Relaxed structures: amorphous Hf46Al32Si22 oxynitride with 23% N

A learned potential made each cell by melting and quenching, and DFT then relaxed it at 0 K.

A cell of the glass, with its volume free (Al12Hf17N14O47Si8), relaxed in r2SCAN+rVV10:
98
Lattice="10.4872 0 0 0 10.4872 0 0 0 10.4872" pbc="T T T"
O 9.917 1.678 0.024
O 9.509 4.537 0.053
O 1.467 3.333 0.289
O 3.642 0.887 0.373
Al 0.761 8.502 0.493
Hf 1.189 5.363 0.557
O 2.022 7.275 0.73
Hf 4.107 7.197 0.785
Hf 1.454 1.365 0.938
O 6.207 7.218 0.93
Al 4.557 2.317 1.013
O 7.538 9.985 1.159
O 8.459 6.794 1.674
O 4.721 3.99 1.815
Hf 8.792 4.597 1.869
O 6.304 2.015 1.96
O 2.476 5.216 2.093
O 0.098 8.675 2.192
O 3.174 2.16 2.298
O 0.029 5.549 2.388
O 9.557 2.956 2.627
Al 6.813 0.138 2.693
O 4.473 7.56 2.721
Si 5.959 3.482 2.795
Al 9.835 7.187 2.842
O 0.831 1.003 2.869
N 7.018 4.739 2.892
Al 3.293 3.893 2.994
Hf 6.66 6.83 2.959
O 2.887 9.882 3.195
O 6.656 8.888 3.483
O 5.156 0.423 3.555
Al 3.426 1.008 3.595
Si 0.276 2.395 3.56
O 1.484 3.513 3.602
Al 1.384 5.398 3.735
O 8.03 0.313 3.995
O 4.941 3.061 4.027
O 1.001 7.15 3.996
Hf 1.16 9.116 3.974
N 8.595 7.16 4.177
Hf 4.614 8.877 4.257
O 3.171 5.125 4.389
Al 8.151 8.954 4.621
N 5.331 7.04 5.042
N 10.286 2.153 5.143
O 9.953 9.369 5.073
O 0.017 5.032 5.194
Al 8.631 1.352 5.333
O 3.336 1.485 5.348
Hf 5.61 1.598 5.393
Si 4.207 5.811 5.438
O 2.794 8.788 5.366
N 7.314 2.587 5.562
Al 9.292 6.319 5.68
O 5.624 10.121 5.938
Si 0.111 3.564 6.045
O 5.247 4.853 6.218
O 7.687 8.334 6.337
O 1.714 3.649 6.52
O 7.937 5.58 6.504
O 3.097 6.329 6.634
O 8.309 0.257 6.684
Hf 6.286 6.582 7.021
Hf 7.539 3.687 7.223
O 10.067 7.152 7.157
Hf 9.569 9.26 7.19
Hf 3.035 2.1 7.271
Hf 3.026 8.568 7.312
O 0.938 9.86 7.295
O 5.171 2.092 7.367
N 9.573 3.574 7.362
Al 2.277 5.047 7.553
O 4.981 8.209 7.559
Hf 6.614 9.529 7.693
O 3.542 3.975 8.119
N 3.293 0.062 8.239
O 1.37 1.895 8.495
O 6.132 4.972 8.478
O 1.758 7.7 8.509
Si 0.358 6.84 8.638
O 7.024 7.598 8.741
Al 1.489 0.136 8.752
N 0.981 5.251 8.828
Si 5.931 1.944 8.896
N 7.571 2.328 8.876
N 8.517 9.653 9.004
Hf 10.352 3.252 9.216
Si 4.749 4.445 9.195
N 5.847 0.294 9.329
Si 4.208 10.35 9.691
N 5.035 2.949 9.891
O 4.018 5.621 10.017
N 10.026 7.405 10.021
Hf 8.172 0.749 10.141
O 4.141 8.84 10.233
Hf 7.949 8.004 10.435
N 1.204 10.145 10.44

A cell of the glass, with its volume free (Al12Hf17N14O47Si8), relaxed in r2SCAN+rVV10:
98
Lattice="10.5242 0 0 0 10.5242 0 0 0 10.5242" pbc="T T T"
O 7.17 3.354 0.003
N 3.876 4.02 0.048
Si 4.418 2.435 0.309
O 2.426 8.648 0.461
N 5.87 6.082 0.747
O 7.077 8.44 0.706
N 3.325 1.198 0.794
O 9.58 9.66 0.774
O 0.99 3.91 0.933
O 8.738 4.846 0.987
O 3.081 6.197 0.997
Al 10.35 0.704 1.052
O 0.014 6.894 1.224
O 6.858 0.613 1.482
Al 7.965 9.733 1.503
O 5.379 2.605 1.631
Si 2.89 7.682 1.659
O 9.298 1.694 1.896
Hf 6.747 4.527 1.89
O 1.186 0.113 2.069
Hf 2.946 4.043 2.093
Hf 10.376 5.187 2.237
Si 2.637 0.958 2.35
Hf 6.323 7.553 2.382
O 4.318 8.051 2.361
Al 6.297 1.652 2.919
O 4.653 4.688 3.049
N 7.598 6.09 2.982
O 2.003 7.934 3.001
O 7.355 3.104 3.133
O 7.796 8.959 3.12
N 2.516 2.383 3.204
O 1.786 5.09 3.242
Al 8.952 2.295 3.489
O 3.085 10.353 3.48
Al 1.244 9.437 3.638
O 9.826 3.829 3.806
O 10.508 6.345 4.002
O 10.117 9.02 4.049
O 5.125 1.43 4.24
Hf 8.768 7.141 4.242
O 7.548 1.079 4.252
O 5.792 8.021 4.421
O 10.017 1.199 4.525
Hf 3.737 8.28 4.479
Al 4.284 4.859 4.764
Al 1.514 5.927 4.872
Hf 8.682 10.104 4.986
Hf 3.126 1.707 5.081
N 3.264 6.421 5.175
O 2.074 9.182 5.303
Al 9.823 4.336 5.529
Al 6.192 1.222 5.664
O 5.622 5.449 5.692
N 8.517 5.606 5.826
N 3.655 3.487 5.881
O 8.256 8.197 5.913
Si 10.395 1.512 6.145
Al 6.418 8.32 6.076
N 1.521 1.234 6.352
O 9.556 2.866 6.446
N 0.677 5.19 6.39
N 6.798 10.162 6.404
O 4.539 8.497 6.532
O 4.549 0.969 6.708
O 6.43 2.752 6.681
N 9.675 0.072 6.832
O 0.277 7.987 6.815
Hf 7.031 4.759 6.955
Hf 1.164 9.726 7.06
Hf 4.373 6.406 7.172
Hf 9.38 6.773 7.388
O 6.465 7.021 7.382
Hf 4.561 2.903 7.584
Al 4.877 9.931 7.607
Si 1.277 5.203 7.974
O 2.693 5.911 8.024
O 5.233 4.665 8.074
Hf 8.055 9.978 8.149
O 3.197 10.041 8.321
O 1.485 3.738 8.767
N 7.939 5.412 8.802
O 6.068 9.274 8.788
O 0.261 6.203 8.9
N 8.676 8.122 8.94
O 0.745 9.531 9.138
O 4.594 6.816 9.295
O 8.044 0.824 9.484
Hf 6.699 7.294 9.514
O 5.262 1.8 9.559
O 9.635 3.343 9.585
Si 0.641 3.142 10.029
Si 8.406 4.309 9.984
Hf 2.361 10.364 10.025
Hf 10.347 7.997 10.131
O 0.812 1.493 10.256
Al 6.894 1.606 10.474
Si 4.378 5.688 10.515

A cell of the glass, with its volume free (Al12Hf17N14O47Si8), relaxed in r2SCAN+rVV10:
98
Lattice="10.634 0 0 0 10.634 0 0 0 10.634" pbc="T T T"
N 8.234 7.997 0.198
O 1.855 6.003 0.268
Hf 4.48 3.976 0.555
N 9.017 5.179 0.598
Al 7.828 9.683 0.72
O 4.276 9.386 0.89
Hf 3.158 7.374 1.014
O 8.695 2.501 1.227
O 4.564 5.92 1.187
O 9.363 10.326 1.26
O 0.46 3.627 1.431
O 5.741 2.6 1.486
Si 9.499 3.899 1.583
Hf 8.492 6.747 1.743
O 1.694 8.693 1.837
O 0.846 0.869 2.01
O 3.153 1.683 2.077
O 6.788 9.367 2.071
Si 5.216 9.307 2.265
O 3.574 3.998 2.461
Hf 2.56 10.45 2.576
Hf 1.585 2.818 2.777
O 4.522 7.941 2.818
Hf 9.442 0.846 2.894
O 6.893 6.328 2.881
O 2.477 6.466 2.86
O 9.904 7.474 3.035
O 9.163 4.448 3.072
Al 1.074 7.498 3.063
O 4.677 10.615 3.064
Hf 4.799 2.214 3.282
Hf 4.43 5.816 3.338
O 7.631 1.308 3.43
O 10.556 2.162 4.043
O 5.541 4.01 4.065
O 1.038 4.347 4.313
Si 7.117 6.477 4.501
O 9.269 10.229 4.478
N 2.234 0.003 4.56
O 2.902 2.694 4.56
O 1.035 8.26 4.609
Al 9.711 8.527 4.776
Hf 9.533 3.853 4.965
N 5.555 6.529 5.117
N 5.571 1.562 5.177
O 3.346 5.339 5.201
O 7.958 5.256 5.218
N 7.897 7.81 5.19
Si 2.329 4.099 5.259
Hf 7.551 0.761 5.391
Al 2.416 8.999 5.511
Al 6.195 3.289 5.556
O 4.247 9.152 5.584
O 7.916 2.751 5.693
Hf 1.702 1.334 6.012
Al 4.636 0.238 6.055
Al 4.632 5.6 6.424
N 10.205 5.068 6.544
Hf 5.805 8.153 6.462
O 10.023 8.242 6.532
O 6.303 10.161 6.529
O 10.414 2.549 6.849
Hf 8.861 6.589 6.753
N 2.105 3.559 6.851
O 0.402 0.138 7.035
N 3.374 1.06 7.111
N 5.296 3.968 7.094
N 2.155 8.556 7.259
Si 0.528 3.968 7.396
O 8.203 0.658 7.489
N 4.571 6.997 7.567
Al 0.475 9.086 7.647
Al 9.827 1.169 7.879
O 7.55 5.604 7.994
Hf 3.843 2.735 8.086
Si 3.044 7.452 8.137
O 7.715 8.58 8.232
O 2.241 6.029 8.328
Al 6.934 10.238 8.366
Al 6.476 4.333 8.494
O 9.599 6.786 8.752
O 5.219 9.907 8.757
O 7.881 3.222 8.971
N 0.437 4.25 9.063
Hf 9.139 4.877 9.284
Si 8.961 8.2 9.325
N 10.277 9.263 9.287
O 10.317 1.482 9.504
O 5.158 2.278 9.53
Si 1.807 5.095 9.584
O 3.027 3.921 9.717
O 3.245 8.064 9.679
Al 3.833 9.792 9.788
O 7.289 0.275 10.141
O 2.358 0.042 10.163
O 6.124 4.507 10.213
Hf 0.406 0.062 10.564
Hf 7.035 2.259 10.568

A cell of the glass, with its volume free (Al12Hf17N14O47Si8), relaxed in r2SCAN+rVV10:
98
Lattice="10.5643 0 0 0 10.5643 0 0 0 10.5643" pbc="T T T"
Si 7.315 8.133 0.104
N 4.007 8.379 0.14
O 8.907 8.493 0.327
O 0.688 10.417 0.287
O 9.362 2.543 0.448
O 1.16 7.682 0.393
Al 5.958 2.031 0.488
Al 6.799 5.016 0.787
Al 2.844 7.103 0.766
O 9.808 5.523 0.87
N 1.873 3.118 0.972
O 6.958 0.728 1.294
Hf 3.699 4.208 1.329
Hf 5.067 9.901 1.298
Hf 10.405 9.077 1.497
O 3.061 10.354 1.483
Al 9.501 3.992 1.577
N 6.628 8.461 1.637
N 5.007 2.626 1.869
O 7.826 4.202 1.998
N 5.491 5.228 2.09
O 2.746 6.113 2.135
O 9.505 0.278 2.298
Si 7.934 0.66 2.619
Al 1.619 2.96 2.759
O 10.456 3.339 2.888
N 1.256 8.7 3.04
O 9.086 8.03 3.14
Si 7.489 8.492 3.077
Hf 6.322 3.388 3.163
O 1.371 1.271 3.264
O 2.91 3.986 3.345
N 4.768 10.085 3.481
Hf 2.594 10.249 3.466
N 8.015 2.003 3.639
Al 5.632 6.236 3.551
O 7.499 10.015 3.634
Al 2.718 5.71 3.815
Hf 10.03 1.655 4.083
O 6.579 7.646 4.143
O 1.033 5.894 4.484
Hf 0.137 8.048 4.481
N 4.166 6.578 4.62
Si 4.96 0.711 4.741
O 5.721 2.162 4.733
O 9.228 4.708 4.676
O 6.504 5.022 4.654
O 3.389 1.165 4.927
O 10.339 10.068 4.915
O 0.951 3.19 5.171
Si 0.211 4.676 5.269
Hf 4.932 8.557 5.259
O 3.028 9.163 5.406
Si 7.89 4.928 5.575
O 3.796 3.957 5.935
Hf 7.378 1.645 6.008
N 5.816 10.49 6.034
N 9.398 1.533 6.07
Hf 2.641 2.449 6.359
O 8.047 6.313 6.389
O 0.814 8.112 6.387
Si 10.288 0.167 6.466
O 7.527 3.617 6.471
Hf 4.702 5.588 6.454
O 1.352 0.429 6.77
O 0.053 5.037 6.803
O 5.244 7.73 7.024
Al 2.232 9.353 7.004
O 9.562 9.755 7.532
O 4.155 1.739 7.653
O 2.031 3.547 7.935
O 3.436 6.076 7.883
Al 10.481 8.326 7.911
O 6.005 5.509 8.037
O 7.231 1.306 8.09
Al 0.318 4.115 8.243
O 3.697 9.614 8.155
Hf 5.64 10.382 8.193
Hf 7.945 6.039 8.379
O 1.414 8.877 8.607
O 10.427 2.415 8.742
O 8.99 4.436 8.751
O 9.699 7.074 8.834
Al 2.812 4.818 9.005
Hf 5.019 7.194 9.106
Si 3.843 1.901 9.242
Hf 8.414 2.598 9.183
N 6.458 8.872 9.348
O 1.099 5.243 9.411
O 2.387 1.188 9.479
O 3.916 3.454 9.752
N 4.968 0.846 10.029
Hf 2.542 9.739 10.009
Al 0.087 6.403 10.25
N 6.94 6.486 10.226
O 6.841 3.397 10.264
O 3.628 5.803 10.343
Hf 0.73 1.858 10.535

A cell of the glass, with its volume free (Al12Hf17N14O47Si8), relaxed in r2SCAN+rVV10:
98
Lattice="10.5266 0 0 0 10.5266 0 0 0 10.5266" pbc="T T T"
Al 7.873 6.435 0.126
O 3.371 8.051 0.082
Hf 1.133 0.483 0.429
Hf 1.807 4.908 0.449
Al 10.509 8.199 0.406
O 1.217 6.81 0.587
O 10.509 2.479 0.945
O 8.983 7.533 0.944
O 6.466 7.208 1.03
O 4.898 9.943 0.965
O 7.823 5.104 1.321
O 1.21 9.195 1.322
Si 2.871 2.502 1.511
O 7.186 2.649 1.569
Hf 5.489 5.577 1.602
Hf 5.985 0.9 1.704
N 3.496 5.764 1.828
N 1.939 1.241 2.187
O 4.336 2.197 2.205
O 1.938 3.763 2.224
Hf 2.429 7.728 2.264
O 7.593 10.164 2.425
Si 7.674 3.968 2.48
Hf 7.737 7.964 2.658
O 0.77 7.001 3.014
O 9.877 0.912 3.067
Hf 0.235 2.64 3.092
O 9.092 3.72 3.196
O 3.229 9.333 3.328
N 6.295 4.569 3.373
O 5.292 0.236 3.618
O 6.026 7.962 3.643
O 9.334 8.864 3.63
Si 8.801 10.386 3.571
Hf 3.377 0.86 3.668
Hf 3.072 4.888 3.737
O 8.357 6.627 4.121
O 3.166 6.884 4.145
Al 4.804 9.047 4.209
O 3.006 2.894 4.402
O 1.07 4.786 4.41
Hf 10.379 6.573 4.662
O 8.277 0.26 5.053
Si 5.986 4.556 5.101
O 0.333 2.536 5.168
N 4.342 4.924 5.441
O 5.905 2.861 5.581
O 3.361 0.868 5.658
O 1.248 7.612 5.703
Al 7.743 6.923 5.821
Si 0.842 4.046 5.925
N 4.282 8.836 5.983
Hf 3.209 6.909 6.159
Hf 3.879 2.822 6.254
O 9.989 4.859 6.309
N 7.017 5.297 6.287
O 9.363 7.461 6.345
O 7 8.419 6.529
Al 7.853 9.98 6.538
O 1.95 5.199 6.71
Al 7.048 2.285 6.839
O 1.279 10.327 6.846
Hf 10.5 1.385 6.936
O 8.796 2.489 6.92
O 1.539 2.938 7.129
O 6.665 0.6 7.212
Hf 0.315 8.521 7.272
Hf 3.281 10.158 7.283
Al 5.441 8.355 7.357
O 4.768 6.768 7.598
N 9.34 10.078 7.607
O 4.076 1.441 7.885
Hf 8.602 4.513 7.89
O 2.465 8.159 7.866
O 3.894 3.859 8.127
N 6.687 3.396 8.221
Al 2.086 4.352 8.295
Hf 5.767 5.205 8.375
N 5.01 9.484 8.758
Al 6.124 0.458 8.94
N 7.636 6.006 8.921
N 10.429 1.451 9.105
Si 9.233 0.149 9.213
O 0.392 7.887 9.165
Al 4.145 2.474 9.344
O 2.713 5.698 9.339
N 0.462 4.304 9.357
Al 2.148 7.369 9.477
O 7.719 0.324 9.692
O 8.599 3.361 9.796
O 2.746 10.439 9.797
Si 10.166 2.945 9.946
N 5.576 1.7 10.199
Al 6.841 3.074 10.157
Si 4.068 9.459 10.195
N 2.762 2.923 10.441
O 5.626 4.533 10.416
O 9.94 9.888 10.454

A cell of the glass, with its volume free (Al11Hf18N15O48Si9), relaxed in r2SCAN+rVV10:
101
Lattice="10.7281 0 0 0 10.7281 0 0 0 10.7281" pbc="T T T"
Si 9.536 7.297 0.12
N 8.385 8.538 0.051
Si 3.436 2.237 0.176
N 9.818 3.439 0.184
N 6.989 3.921 0.264
O 1.266 5.506 0.331
N 3.541 6.446 0.404
O 10.687 0.091 0.531
Hf 6.446 1.874 0.626
O 1.862 2.14 0.711
Si 4.75 7.591 0.941
Hf 8.684 10.453 0.901
N 4.568 3.174 1.046
O 5.918 6.39 1.042
O 10.059 6.889 1.624
Al 0.917 1.001 1.786
O 8.048 1.621 1.767
Al 2.168 5.978 1.828
Al 9.284 2.903 1.882
O 7.046 10.057 2.126
Hf 7.07 5.153 2.261
O 4.491 8.228 2.409
O 1.633 7.646 2.506
O 5.525 1.424 2.615
Si 4.784 2.905 2.722
O 9.435 9.259 2.663
O 10.421 1.861 2.756
N 8.82 4.364 2.821
O 1.015 4.825 2.806
O 1.841 0.141 2.904
Al 10.133 5.532 2.871
Al 10.696 8.065 2.897
Al 7.706 8.648 2.902
O 7.619 6.929 3.109
O 3.243 5.793 3.264
N 5.832 4.032 3.358
O 3.391 2.73 3.462
Hf 6.707 0.365 3.939
Hf 3.217 7.745 3.893
O 10.111 6.85 4.114
Hf 2.221 4.088 4.286
Al 1.695 0.217 4.627
Al 10.072 1.781 4.599
N 7.144 9.073 4.617
N 8.131 1.495 4.679
O 1.245 2.336 4.81
O 2.013 9.171 4.85
Al 5.646 4.501 5.063
Hf 8.336 7.113 5.181
O 3.93 4.637 5.506
O 6.473 5.98 5.496
O 4.412 8.434 5.545
N 0.09 0.358 5.641
O 5.504 0.311 5.726
O 2.394 6.926 5.698
O 1.053 4.792 5.904
O 2.861 0.594 6.073
Si 8.036 2.404 6.122
N 9.679 2.965 6.114
O 6.797 3.565 6.193
O 9.167 8.497 6.21
Hf 6.13 9.014 6.316
O 8.78 5.82 6.667
Al 10.172 9.763 6.698
Si 4.301 0.577 6.807
Hf 2.669 8.677 6.753
Hf 0.974 1.878 6.922
Hf 2.704 5.459 6.978
O 2.634 3.222 7.121
Hf 10.234 4.586 7.208
O 7.697 1.492 7.442
O 6.819 7.453 7.404
Hf 6.926 5.365 7.494
O 0.853 9.027 7.535
O 4.707 1.809 7.77
O 4.221 9.97 7.821
Si 3.87 3.136 8.143
O 4.804 4.515 8.091
O 3.186 7.12 8.091
O 6.953 9.79 8.15
O 9.506 10.477 8.282
O 0.222 3.08 8.409
Si 7.959 0.327 8.519
O 1.532 0.801 8.531
O 1.188 5.42 8.508
O 8.369 4.221 8.556
O 6.286 6.08 9.308
Hf 0.714 10.002 9.441
Hf 6.851 8.085 9.458
N 3.234 3.388 9.676
Hf 2.011 7.071 9.777
Al 4.027 9.909 9.779
O 0.079 7.838 9.978
N 2.414 9.115 9.962
N 7.59 0.718 10.109
Hf 0.969 3.755 10.128
Si 8.519 4.29 10.205
O 8.839 5.936 10.305
Hf 4.976 4.931 10.403
O 4.245 0.852 10.512
N 5.237 8.705 10.453
